Relaxed structures from a DFT study of a neutral Ga atom on In's site in clean InP(001)-2×4 with mixed dimers

They can include metastable forms and reference structures, such as a clean host or a free molecule. Learned potentials proposed many of the starting structures, and made any amorphous part.

A slab (GaH24In81P82), relaxed in r2SCAN+rVV10 with the first 56 atoms held:
188
Lattice="16.6476 0 0 0 16.6476 0 0 0 27.5" pbc="T T F"
H 0.994 0 6
H 3.168 0 6
H 7.33 0 6
H 9.317 0 6
H 11.492 0 6
H 15.654 0 6
H 3.168 4.162 6
H 5.155 4.162 6
H 7.33 4.162 6
H 11.492 4.162 6
H 13.479 4.162 6
H 15.654 4.162 6
H 0.994 8.324 6
H 3.168 8.324 6
H 7.33 8.324 6
H 9.317 8.324 6
H 11.492 8.324 6
H 15.654 8.324 6
H 3.168 12.486 6
H 5.155 12.486 6
H 7.33 12.486 6
H 11.492 12.486 6
H 13.479 12.486 6
H 15.654 12.486 6
P 2.081 0 6.929
P 6.243 0 6.929
P 10.405 0 6.929
P 14.567 0 6.929
P 2.081 4.162 6.929
P 6.243 4.162 6.929
P 10.405 4.162 6.929
P 14.567 4.162 6.929
P 2.081 8.324 6.929
P 6.243 8.324 6.929
P 10.405 8.324 6.929
P 14.567 8.324 6.929
P 2.081 12.486 6.929
P 6.243 12.486 6.929
P 10.405 12.486 6.929
P 14.567 12.486 6.929
In 2.081 2.081 8.4
In 6.243 2.081 8.4
In 10.405 2.081 8.4
In 14.567 2.081 8.4
In 2.081 6.243 8.4
In 6.243 6.243 8.4
In 10.405 6.243 8.4
In 14.567 6.243 8.4
In 2.081 10.405 8.4
In 6.243 10.405 8.4
In 10.405 10.405 8.4
In 14.567 10.405 8.4
In 2.081 14.567 8.4
In 6.243 14.567 8.4
In 10.405 14.567 8.4
In 14.567 14.567 8.4
P 4.175 2.044 9.875
P 12.514 2.045 9.876
P 0.02 2.104 9.868
P 8.344 2.11 9.867
P 0.02 6.217 9.865
P 8.344 6.215 9.866
P 4.177 6.28 9.877
P 12.512 6.28 9.878
P 0.02 10.431 9.867
P 4.176 10.364 9.879
P 8.344 10.434 9.869
P 12.512 10.365 9.88
P 0.02 14.538 9.864
P 8.344 14.539 9.868
P 4.178 14.607 9.88
P 12.51 14.606 9.881
In 8.369 0 11.313
In 4.184 4.161 11.309
In 12.555 4.162 11.31
In 0.045 8.322 11.314
In 8.369 8.322 11.313
In 4.183 12.484 11.31
In 12.556 12.485 11.311
In 0.045 16.642 11.314
In 4.241 0.005 11.404
In 12.595 0.006 11.403
In 0.095 4.162 11.354
In 8.418 4.164 11.364
In 4.241 8.32 11.405
In 12.594 8.32 11.405
In 0.094 12.486 11.357
In 8.418 12.488 11.366
P 6.331 0.019 12.845
P 10.455 0.02 12.8
P 2.137 4.166 12.84
P 6.285 4.16 12.758
P 10.501 4.16 12.804
P 14.65 4.167 12.796
P 2.109 8.318 12.827
P 6.332 8.316 12.846
P 10.454 8.316 12.802
P 2.136 12.49 12.844
P 6.284 12.483 12.761
P 10.502 12.484 12.807
P 14.651 12.491 12.801
P 2.109 16.634 12.826
P 14.677 8.32 12.87
P 14.676 16.635 12.87
In 2.093 2.078 14.293
In 6.337 2.125 14.287
In 10.441 2.099 14.288
In 14.686 2.105 14.292
In 2.092 6.24 14.321
In 6.311 6.203 14.273
In 10.467 6.23 14.274
In 14.688 6.215 14.32
In 2.089 10.406 14.304
In 6.321 10.43 14.267
In 10.458 10.403 14.269
In 14.69 10.433 14.303
In 6.29 14.546 14.251
In 14.69 14.536 14.33
In 2.09 14.56 14.331
In 10.489 14.573 14.252
P 4.209 2.095 15.691
P 12.57 2.094 15.691
P 8.389 6.108 15.745
P 4.208 6.226 15.72
P 12.572 6.228 15.719
P 4.209 10.433 15.701
P 8.389 10.432 15.744
P 12.571 10.433 15.701
P 4.208 14.536 15.731
P 12.573 14.537 15.73
P 8.389 14.562 15.674
P 8.389 2.23 15.805
P 0.066 2.085 15.856
P 0.066 6.23 15.897
P 0.066 10.413 15.876
P 0.066 14.552 15.913
In 4.193 0.01 17.124
In 8.387 0.017 17.106
In 12.6 0.01 17.125
In 4.19 8.344 17.123
In 8.387 8.266 17.106
In 12.604 8.344 17.124
In 4.285 4.144 17.188
In 12.485 4.144 17.186
Ga 8.393 4.204 17.183
In 4.241 12.466 17.228
In 8.393 12.538 17.224
In 12.528 12.467 17.226
In 0.063 0.022 17.384
In 0.071 4.137 17.396
In 0.064 8.332 17.385
In 0.071 12.463 17.427
P 6.295 8.264 18.531
P 10.489 8.265 18.521
P 6.297 16.576 18.533
P 10.486 16.576 18.524
P 6.464 4.209 18.576
P 10.313 4.209 18.581
P 6.34 12.534 18.722
P 10.438 12.535 18.729
P 2.213 0.065 18.837
P 14.571 0.063 18.847
P 2.237 4.097 18.843
P 14.541 4.097 18.833
P 2.213 8.374 18.838
P 14.571 8.372 18.848
P 2.218 12.423 18.892
P 14.561 12.422 18.883
In 3.27 6.24 19.778
In 13.51 6.235 19.779
In 3.241 14.585 19.822
In 13.54 14.58 19.823
In 6.506 2.042 19.964
In 10.278 2.038 19.963
In 3.495 2.076 19.964
In 13.287 2.078 19.962
In 6.489 10.331 20.029
In 10.297 10.326 20.028
In 3.47 10.376 20.016
In 13.313 10.378 20.013
In 6.09 6.237 20.218
In 10.69 6.242 20.215
In 6.053 14.615 20.301
In 10.728 14.621 20.298
In 8.39 7.427 21.316
In 8.39 15.807 21.332
P 8.392 1.696 21.656
P 8.393 9.959 21.697

A slab (GaH24In81P82), relaxed in r2SCAN+rVV10 with the first 56 atoms held:
188
Lattice="16.6476 0 0 0 16.6476 0 0 0 27.5" pbc="T T F"
H 0.994 0 6
H 3.168 0 6
H 7.33 0 6
H 9.317 0 6
H 11.492 0 6
H 15.654 0 6
H 3.168 4.162 6
H 5.155 4.162 6
H 7.33 4.162 6
H 11.492 4.162 6
H 13.479 4.162 6
H 15.654 4.162 6
H 0.994 8.324 6
H 3.168 8.324 6
H 7.33 8.324 6
H 9.317 8.324 6
H 11.492 8.324 6
H 15.654 8.324 6
H 3.168 12.486 6
H 5.155 12.486 6
H 7.33 12.486 6
H 11.492 12.486 6
H 13.479 12.486 6
H 15.654 12.486 6
P 2.081 0 6.929
P 6.243 0 6.929
P 10.405 0 6.929
P 14.567 0 6.929
P 2.081 4.162 6.929
P 6.243 4.162 6.929
P 10.405 4.162 6.929
P 14.567 4.162 6.929
P 2.081 8.324 6.929
P 6.243 8.324 6.929
P 10.405 8.324 6.929
P 14.567 8.324 6.929
P 2.081 12.486 6.929
P 6.243 12.486 6.929
P 10.405 12.486 6.929
P 14.567 12.486 6.929
In 2.081 2.081 8.4
In 6.243 2.081 8.4
In 10.405 2.081 8.4
In 14.567 2.081 8.4
In 2.081 6.243 8.4
In 6.243 6.243 8.4
In 10.405 6.243 8.4
In 14.567 6.243 8.4
In 2.081 10.405 8.4
In 6.243 10.405 8.4
In 10.405 10.405 8.4
In 14.567 10.405 8.4
In 2.081 14.567 8.4
In 6.243 14.567 8.4
In 10.405 14.567 8.4
In 14.567 14.567 8.4
P 4.174 2.046 9.876
P 12.514 2.044 9.874
P 0.023 2.111 9.874
P 8.342 2.114 9.872
P 0.021 6.215 9.866
P 8.344 6.213 9.867
P 4.176 6.279 9.875
P 12.512 6.279 9.875
P 0.021 10.43 9.87
P 4.174 10.37 9.874
P 8.344 10.436 9.868
P 12.514 10.369 9.874
P 0.023 14.534 9.871
P 8.342 14.534 9.871
P 4.176 14.602 9.878
P 12.512 14.604 9.875
In 8.365 -0.001 11.311
In 4.182 4.163 11.313
In 12.556 4.16 11.308
In 0.044 8.321 11.316
In 8.37 8.323 11.308
In 4.182 12.484 11.313
In 12.555 12.486 11.308
In 0.047 16.644 11.316
In 4.23 0.001 11.395
In 12.604 0.001 11.393
In 0.105 4.169 11.368
In 8.411 4.168 11.376
In 4.231 8.325 11.392
In 12.605 8.325 11.391
In 0.104 12.479 11.369
In 8.409 12.483 11.376
P 6.316 0.006 12.832
P 10.465 0.006 12.779
P 6.274 4.173 12.776
P 10.504 4.159 12.804
P 14.65 4.165 12.797
P 2.109 8.316 12.825
P 6.321 8.331 12.821
P 10.468 8.33 12.78
P 6.273 12.47 12.777
P 10.503 12.483 12.805
P 14.648 12.492 12.798
P 2.109 16.639 12.832
P 2.149 4.183 12.863
P 14.675 8.316 12.871
P 2.148 12.474 12.863
P 14.677 16.64 12.87
In 10.494 6.248 14.247
In 10.49 14.573 14.248
In 2.093 2.084 14.302
In 6.314 2.11 14.269
In 10.463 2.078 14.265
In 14.686 2.106 14.3
In 6.272 6.24 14.267
In 14.686 6.211 14.322
In 2.116 10.383 14.327
In 6.299 10.412 14.286
In 10.462 10.403 14.265
In 14.681 10.432 14.297
In 6.282 14.542 14.252
In 14.685 14.538 14.326
In 2.092 14.559 14.329
In 2.117 6.262 14.353
P 4.207 2.121 15.71
P 8.391 2.122 15.735
P 12.571 2.099 15.703
P 8.391 6.22 15.659
P 12.573 6.213 15.732
P 12.568 10.423 15.707
P 8.389 10.45 15.732
P 4.204 14.521 15.739
P 8.388 14.548 15.663
P 12.57 14.542 15.731
P 4.218 6.34 15.796
P 4.215 10.304 15.77
P 0.064 2.092 15.866
P 0.065 6.222 15.894
P 0.062 10.425 15.856
P 0.063 14.553 15.903
In 4.189 0.013 17.129
In 12.602 0.012 17.134
Ga 4.222 8.337 17.103
In 8.35 8.302 17.099
In 12.594 8.331 17.133
In 8.388 16.627 17.114
In 12.531 4.137 17.221
In 4.239 4.187 17.207
In 8.398 4.214 17.216
In 4.234 12.422 17.211
In 8.389 12.539 17.217
In 12.526 12.468 17.219
In 0.087 8.342 17.347
In 0.061 0.016 17.377
In 0.07 4.141 17.415
In 0.064 12.466 17.416
P 6.182 8.267 18.434
P 10.462 8.248 18.523
P 6.294 16.579 18.539
P 10.488 16.578 18.535
P 2.342 8.385 18.633
P 6.339 4.209 18.698
P 10.441 4.207 18.722
P 6.331 12.531 18.703
P 10.436 12.54 18.718
P 2.203 0.062 18.833
P 14.577 0.058 18.847
P 14.599 8.384 18.833
P 2.215 4.113 18.878
P 14.564 4.094 18.875
P 2.208 12.419 18.879
P 14.558 12.423 18.875
In 3.257 6.278 19.768
In 13.56 6.259 19.807
In 3.231 14.577 19.809
In 13.542 14.578 19.823
In 6.474 2.014 20.022
In 10.295 2.004 20.027
In 3.462 2.069 20.005
In 13.313 2.058 20.023
In 6.452 10.311 19.979
In 10.293 10.33 20.005
In 3.467 10.366 19.972
In 13.315 10.376 20.003
In 6.055 6.316 20.229
In 10.751 6.286 20.292
In 6.04 14.602 20.29
In 10.729 14.614 20.3
In 8.4 7.449 21.306
In 8.379 15.775 21.343
P 8.36 9.977 21.646
P 8.382 1.664 21.692

A slab (GaH24In81P82), relaxed in r2SCAN+rVV10 with the first 56 atoms held:
188
Lattice="16.6476 0 0 0 16.6476 0 0 0 27.5" pbc="T T F"
H 0.994 0 6
H 3.168 0 6
H 7.33 0 6
H 9.317 0 6
H 11.492 0 6
H 15.654 0 6
H 3.168 4.162 6
H 5.155 4.162 6
H 7.33 4.162 6
H 11.492 4.162 6
H 13.479 4.162 6
H 15.654 4.162 6
H 0.994 8.324 6
H 3.168 8.324 6
H 7.33 8.324 6
H 9.317 8.324 6
H 11.492 8.324 6
H 15.654 8.324 6
H 3.168 12.486 6
H 5.155 12.486 6
H 7.33 12.486 6
H 11.492 12.486 6
H 13.479 12.486 6
H 15.654 12.486 6
P 2.081 0 6.929
P 6.243 0 6.929
P 10.405 0 6.929
P 14.567 0 6.929
P 2.081 4.162 6.929
P 6.243 4.162 6.929
P 10.405 4.162 6.929
P 14.567 4.162 6.929
P 2.081 8.324 6.929
P 6.243 8.324 6.929
P 10.405 8.324 6.929
P 14.567 8.324 6.929
P 2.081 12.486 6.929
P 6.243 12.486 6.929
P 10.405 12.486 6.929
P 14.567 12.486 6.929
In 2.081 2.081 8.4
In 6.243 2.081 8.4
In 10.405 2.081 8.4
In 14.567 2.081 8.4
In 2.081 6.243 8.4
In 6.243 6.243 8.4
In 10.405 6.243 8.4
In 14.567 6.243 8.4
In 2.081 10.405 8.4
In 6.243 10.405 8.4
In 10.405 10.405 8.4
In 14.567 10.405 8.4
In 2.081 14.567 8.4
In 6.243 14.567 8.4
In 10.405 14.567 8.4
In 14.567 14.567 8.4
P 4.174 2.043 9.874
P 12.514 2.045 9.874
P 0.021 2.104 9.87
P 8.344 2.11 9.869
P 0.021 6.217 9.867
P 8.344 6.215 9.867
P 4.176 6.281 9.875
P 12.512 6.28 9.876
P 0.023 10.424 9.874
P 4.174 10.367 9.876
P 8.342 10.431 9.872
P 12.514 10.371 9.874
P 0.023 14.545 9.871
P 8.342 14.541 9.871
P 4.176 14.604 9.878
P 12.512 14.601 9.875
In 0.055 0.002 11.329
In 8.36 0.004 11.32
In 4.184 4.161 11.306
In 12.557 4.162 11.307
In 0.055 8.315 11.328
In 8.361 8.319 11.32
In 4.182 12.484 11.31
In 12.555 12.485 11.31
In 4.231 0.001 11.398
In 12.604 -0.001 11.39
In 0.096 4.162 11.356
In 8.42 4.164 11.366
In 4.231 8.324 11.398
In 12.605 8.328 11.39
In 0.095 12.486 11.356
In 8.414 12.488 11.368
P 2.12 0.005 12.85
P 6.31 0.018 12.845
P 10.467 0.003 12.78
P 2.14 4.165 12.839
P 6.285 4.159 12.756
P 10.505 4.16 12.804
P 14.649 4.167 12.796
P 2.12 8.299 12.85
P 6.311 8.317 12.844
P 10.467 8.333 12.781
P 2.137 12.489 12.846
P 6.279 12.483 12.767
P 10.501 12.484 12.805
P 14.648 12.491 12.798
P 14.676 8.32 12.871
P 14.675 16.636 12.871
In 10.498 6.251 14.245
In 2.12 2.101 14.327
In 6.302 2.125 14.286
In 10.466 2.078 14.261
In 14.685 2.105 14.293
In 6.274 6.203 14.268
In 14.687 6.215 14.32
In 2.092 10.402 14.304
In 6.313 10.427 14.272
In 10.46 10.406 14.267
In 14.683 10.434 14.302
In 6.281 14.548 14.255
In 14.682 14.534 14.328
In 2.091 14.562 14.33
In 10.49 14.571 14.251
In 2.119 6.215 14.352
P 8.394 2.118 15.728
P 12.572 2.101 15.702
P 8.394 6.23 15.657
P 12.576 6.223 15.73
P 4.206 10.407 15.713
P 12.568 10.431 15.707
P 8.389 10.451 15.74
P 8.388 14.542 15.669
P 12.568 14.539 15.735
P 4.202 14.558 15.742
P 4.219 2.216 15.773
P 4.219 6.104 15.797
P 0.064 2.083 15.853
P 0.066 6.231 15.892
P 0.063 10.418 15.867
P 0.062 14.546 15.904
In 12.6 0.013 17.131
In 4.185 0.055 17.122
In 4.19 8.294 17.12
In 8.391 8.304 17.113
In 12.602 8.342 17.133
In 8.385 16.627 17.111
Ga 4.25 4.144 17.181
In 12.527 4.145 17.213
In 8.362 4.214 17.198
In 4.237 12.464 17.223
In 8.391 12.538 17.231
In 12.522 12.467 17.23
In 0.055 0.013 17.371
In 0.094 4.137 17.386
In 0.061 8.338 17.37
In 0.063 12.463 17.424
P 6.294 8.253 18.533
P 10.491 8.254 18.538
P 6.288 16.574 18.531
P 10.486 16.58 18.534
P 6.222 4.199 18.58
P 2.35 4.098 18.688
P 10.418 4.22 18.699
P 6.334 12.531 18.721
P 10.434 12.537 18.739
P 2.196 0.066 18.827
P 14.575 0.058 18.844
P 2.201 8.37 18.826
P 14.58 8.387 18.843
P 14.584 4.096 18.86
P 2.211 12.422 18.886
P 14.555 12.424 18.884
In 3.259 6.241 19.768
In 13.562 6.247 19.801
In 3.227 14.588 19.808
In 13.538 14.581 19.826
In 6.456 2.036 19.971
In 10.292 2.021 20.001
In 3.472 2.073 19.961
In 13.316 2.069 20.001
In 6.468 10.325 20.026
In 10.285 10.325 20.03
In 3.457 10.369 20.001
In 13.309 10.381 20.022
In 6.057 6.24 20.239
In 10.755 6.278 20.291
In 6.033 14.612 20.296
In 10.724 14.626 20.311
In 8.392 7.41 21.309
In 8.368 15.809 21.326
P 8.362 1.705 21.648
P 8.373 9.944 21.691

A slab (GaH24In81P82), relaxed in r2SCAN+rVV10 with the first 56 atoms held:
188
Lattice="16.6476 0 0 0 16.6476 0 0 0 27.5" pbc="T T F"
H 0.994 0 6
H 3.168 0 6
H 7.33 0 6
H 9.317 0 6
H 11.492 0 6
H 15.654 0 6
H 3.168 4.162 6
H 5.155 4.162 6
H 7.33 4.162 6
H 11.492 4.162 6
H 13.479 4.162 6
H 15.654 4.162 6
H 0.994 8.324 6
H 3.168 8.324 6
H 7.33 8.324 6
H 9.317 8.324 6
H 11.492 8.324 6
H 15.654 8.324 6
H 3.168 12.486 6
H 5.155 12.486 6
H 7.33 12.486 6
H 11.492 12.486 6
H 13.479 12.486 6
H 15.654 12.486 6
P 2.081 0 6.929
P 6.243 0 6.929
P 10.405 0 6.929
P 14.567 0 6.929
P 2.081 4.162 6.929
P 6.243 4.162 6.929
P 10.405 4.162 6.929
P 14.567 4.162 6.929
P 2.081 8.324 6.929
P 6.243 8.324 6.929
P 10.405 8.324 6.929
P 14.567 8.324 6.929
P 2.081 12.486 6.929
P 6.243 12.486 6.929
P 10.405 12.486 6.929
P 14.567 12.486 6.929
In 2.081 2.081 8.4
In 6.243 2.081 8.4
In 10.405 2.081 8.4
In 14.567 2.081 8.4
In 2.081 6.243 8.4
In 6.243 6.243 8.4
In 10.405 6.243 8.4
In 14.567 6.243 8.4
In 2.081 10.405 8.4
In 6.243 10.405 8.4
In 10.405 10.405 8.4
In 14.567 10.405 8.4
In 2.081 14.567 8.4
In 6.243 14.567 8.4
In 10.405 14.567 8.4
In 14.567 14.567 8.4
P 4.173 2.048 9.878
P 12.516 2.049 9.88
P 0.021 2.106 9.87
P 8.344 2.109 9.867
P 0.02 6.215 9.865
P 8.344 6.214 9.866
P 4.176 6.279 9.877
P 12.513 6.278 9.878
P 0.021 10.43 9.868
P 4.174 10.369 9.876
P 8.344 10.435 9.867
P 12.515 10.371 9.877
P 0.02 14.538 9.867
P 8.344 14.54 9.866
P 4.175 14.599 9.88
P 12.515 14.599 9.882
In 8.369 -0.001 11.312
In 4.174 4.165 11.318
In 12.566 4.165 11.32
In 0.045 8.32 11.314
In 8.369 8.323 11.309
In 4.174 12.48 11.32
In 12.566 12.481 11.322
In 0.045 16.644 11.316
In 4.231 0.001 11.396
In 12.605 0.001 11.395
In 0.095 4.162 11.359
In 8.419 4.162 11.363
In 4.231 8.325 11.394
In 12.605 8.326 11.393
In 0.095 12.485 11.36
In 8.419 12.489 11.363
P 6.321 0.007 12.829
P 10.466 0.007 12.784
P 6.284 4.155 12.757
P 10.503 4.155 12.803
P 14.66 4.18 12.816
P 2.108 8.315 12.828
P 6.32 8.331 12.827
P 10.466 8.331 12.781
P 6.284 12.487 12.758
P 10.503 12.487 12.804
P 14.661 12.476 12.818
P 2.108 16.638 12.831
P 2.128 4.179 12.859
P 14.678 8.316 12.87
P 2.127 12.475 12.861
P 14.679 16.64 12.874
In 6.288 6.218 14.242
In 10.492 6.245 14.242
In 2.089 2.082 14.302
In 6.319 2.107 14.27
In 10.461 2.08 14.271
In 14.691 2.108 14.302
In 14.708 6.231 14.347
In 2.073 6.255 14.348
In 2.072 10.385 14.325
In 6.318 10.435 14.262
In 10.462 10.408 14.262
In 14.709 10.412 14.324
In 6.29 14.546 14.253
In 14.693 14.535 14.329
In 2.088 14.56 14.329
In 10.49 14.573 14.253
P 4.208 2.099 15.702
P 8.39 2.127 15.747
P 12.573 2.098 15.702
P 4.208 6.207 15.72
P 8.39 6.217 15.659
P 12.573 6.208 15.719
P 4.209 10.436 15.694
P 12.573 10.435 15.693
P 8.39 10.454 15.735
P 4.208 14.543 15.731
P 8.39 14.546 15.676
P 12.574 14.544 15.73
P 0.066 2.111 15.872
P 0.067 10.303 15.938
P 0.067 14.531 15.91
P 0.067 6.333 15.969
In 4.193 0.012 17.134
In 12.601 0.012 17.135
In 4.161 8.336 17.098
In 8.388 8.301 17.098
In 12.634 8.335 17.098
In 8.388 16.628 17.124
In 4.236 4.138 17.218
In 12.534 4.138 17.216
In 8.394 4.221 17.232
In 4.235 12.47 17.22
In 8.394 12.536 17.232
In 12.534 12.47 17.217
Ga 0.065 8.331 17.326
In 0.065 0.016 17.374
In 0.071 4.177 17.416
In 0.071 12.425 17.416
P 6.276 8.259 18.508
P 10.51 8.258 18.497
P 10.492 16.584 18.542
P 6.293 16.584 18.551
P 6.329 4.217 18.716
P 10.451 4.217 18.722
P 2.082 8.378 18.707
P 14.704 8.375 18.716
P 6.329 12.539 18.718
P 10.45 12.539 18.725
P 2.205 0.061 18.835
P 14.581 0.058 18.845
P 2.212 4.096 18.878
P 14.567 4.095 18.868
P 2.211 12.425 18.878
P 14.568 12.424 18.867
In 3.179 6.3 19.758
In 13.601 6.296 19.759
In 3.231 14.581 19.822
In 13.55 14.575 19.822
In 6.483 2.02 20.031
In 10.307 2.015 20.031
In 3.462 2.059 20.021
In 13.322 2.06 20.016
In 3.406 10.325 19.958
In 6.475 10.325 19.995
In 10.314 10.319 19.994
In 13.378 10.327 19.952
In 6.01 6.309 20.273
In 10.77 6.314 20.269
In 6.044 14.612 20.306
In 10.738 14.617 20.303
In 8.39 7.436 21.321
In 8.391 15.78 21.351
P 8.393 1.67 21.697
P 8.394 9.974 21.656

A slab (GaH24In81P82), relaxed in r2SCAN+rVV10 with the first 56 atoms held:
188
Lattice="16.6476 0 0 0 16.6476 0 0 0 27.5" pbc="T T F"
H 0.994 0 6
H 3.168 0 6
H 7.33 0 6
H 9.317 0 6
H 11.492 0 6
H 15.654 0 6
H 3.168 4.162 6
H 5.155 4.162 6
H 7.33 4.162 6
H 11.492 4.162 6
H 13.479 4.162 6
H 15.654 4.162 6
H 0.994 8.324 6
H 3.168 8.324 6
H 7.33 8.324 6
H 9.317 8.324 6
H 11.492 8.324 6
H 15.654 8.324 6
H 3.168 12.486 6
H 5.155 12.486 6
H 7.33 12.486 6
H 11.492 12.486 6
H 13.479 12.486 6
H 15.654 12.486 6
P 2.081 0 6.929
P 6.243 0 6.929
P 10.405 0 6.929
P 14.567 0 6.929
P 2.081 4.162 6.929
P 6.243 4.162 6.929
P 10.405 4.162 6.929
P 14.567 4.162 6.929
P 2.081 8.324 6.929
P 6.243 8.324 6.929
P 10.405 8.324 6.929
P 14.567 8.324 6.929
P 2.081 12.486 6.929
P 6.243 12.486 6.929
P 10.405 12.486 6.929
P 14.567 12.486 6.929
In 2.081 2.081 8.4
In 6.243 2.081 8.4
In 10.405 2.081 8.4
In 14.567 2.081 8.4
In 2.081 6.243 8.4
In 6.243 6.243 8.4
In 10.405 6.243 8.4
In 14.567 6.243 8.4
In 2.081 10.405 8.4
In 6.243 10.405 8.4
In 10.405 10.405 8.4
In 14.567 10.405 8.4
In 2.081 14.567 8.4
In 6.243 14.567 8.4
In 10.405 14.567 8.4
In 14.567 14.567 8.4
P 12.514 2.045 9.874
P 0.021 2.104 9.867
P 4.181 2.063 9.886
P 8.338 2.127 9.878
P 0.02 6.216 9.864
P 8.344 6.214 9.864
P 4.177 6.28 9.873
P 12.512 6.279 9.875
P 0.021 10.429 9.867
P 4.18 10.354 9.884
P 8.339 10.418 9.878
P 12.514 10.369 9.874
P 0.02 14.539 9.864
P 8.343 14.537 9.866
P 4.177 14.604 9.876
P 12.512 14.603 9.874
In 8.365 0.004 11.304
In 4.205 4.181 11.333
In 12.553 4.162 11.307
In 0.047 8.32 11.313
In 8.349 8.304 11.331
In 4.185 12.48 11.305
In 12.555 12.485 11.307
In 0.046 16.643 11.313
In 4.233 0.007 11.389
In 12.604 0.001 11.39
In 0.097 4.162 11.352
In 8.399 4.182 11.387
In 4.25 8.307 11.413
In 12.602 8.325 11.39
In 0.096 12.486 11.354
In 8.416 12.482 11.362
P 6.319 0.025 12.826
P 10.464 0.005 12.775
P 2.14 4.163 12.836
P 10.5 4.158 12.801
P 14.65 4.164 12.792
P 6.286 4.28 12.835
P 2.112 8.318 12.822
P 10.463 8.333 12.777
P 2.139 12.49 12.838
P 6.283 12.463 12.759
P 10.501 12.484 12.801
P 14.649 12.492 12.794
P 2.11 16.637 12.824
P 6.319 8.213 12.895
P 14.677 8.319 12.866
P 14.677 16.637 12.867
Ga 6.297 6.226 14.223
In 10.448 6.249 14.239
In 6.285 14.545 14.237
In 10.491 14.572 14.244
In 2.094 2.079 14.294
In 6.318 2.145 14.254
In 10.461 2.078 14.259
In 14.686 2.105 14.292
In 2.141 6.238 14.311
In 14.689 6.213 14.314
In 2.095 10.405 14.296
In 6.318 10.39 14.254
In 10.46 10.405 14.262
In 14.686 10.433 14.294
In 14.687 14.536 14.323
In 2.09 14.561 14.323
P 4.34 6.219 15.614
P 8.264 6.225 15.565
P 4.213 2.101 15.69
P 8.388 2.122 15.727
P 12.571 2.099 15.694
P 12.554 6.218 15.705
P 4.214 10.426 15.693
P 8.386 10.445 15.729
P 12.57 10.428 15.696
P 4.208 14.54 15.724
P 8.386 14.547 15.658
P 12.572 14.542 15.725
P 0.065 2.089 15.856
P 0.091 6.226 15.874
P 0.066 10.419 15.857
P 0.065 14.549 15.901
In 4.193 0.014 17.12
In 12.6 0.013 17.125
In 4.231 8.309 17.076
In 8.362 8.279 17.07
In 12.598 8.332 17.112
In 8.382 16.627 17.107
In 12.527 4.148 17.197
In 4.276 4.171 17.163
In 8.368 4.24 17.17
In 4.242 12.464 17.213
In 8.388 12.537 17.212
In 12.527 12.468 17.212
In 0.061 0.015 17.37
In 0.074 4.146 17.394
In 0.068 8.332 17.351
In 0.07 12.462 17.415
P 6.299 8.248 18.538
P 10.469 8.238 18.491
P 6.292 16.578 18.539
P 10.485 16.578 18.526
P 6.342 4.218 18.698
P 10.421 4.225 18.673
P 6.337 12.536 18.711
P 10.436 12.534 18.711
P 2.205 0.062 18.824
P 14.575 0.059 18.839
P 2.243 4.116 18.818
P 2.234 8.366 18.768
P 14.581 8.375 18.819
P 14.565 4.103 18.85
P 2.217 12.42 18.877
P 14.559 12.421 18.871
In 3.245 6.257 19.798
In 13.541 6.252 19.797
In 3.233 14.582 19.81
In 13.541 14.577 19.813
In 6.479 2.019 20.008
In 10.287 2.024 19.989
In 3.47 2.074 19.973
In 13.307 2.07 19.983
In 6.484 10.333 20.014
In 10.291 10.315 19.988
In 3.471 10.363 19.976
In 13.309 10.37 19.98
In 6.049 6.278 20.298
In 10.728 6.286 20.264
In 6.044 14.609 20.298
In 10.729 14.612 20.292
In 8.393 7.445 21.33
In 8.387 15.783 21.333
P 8.391 1.673 21.672
P 8.397 9.98 21.675
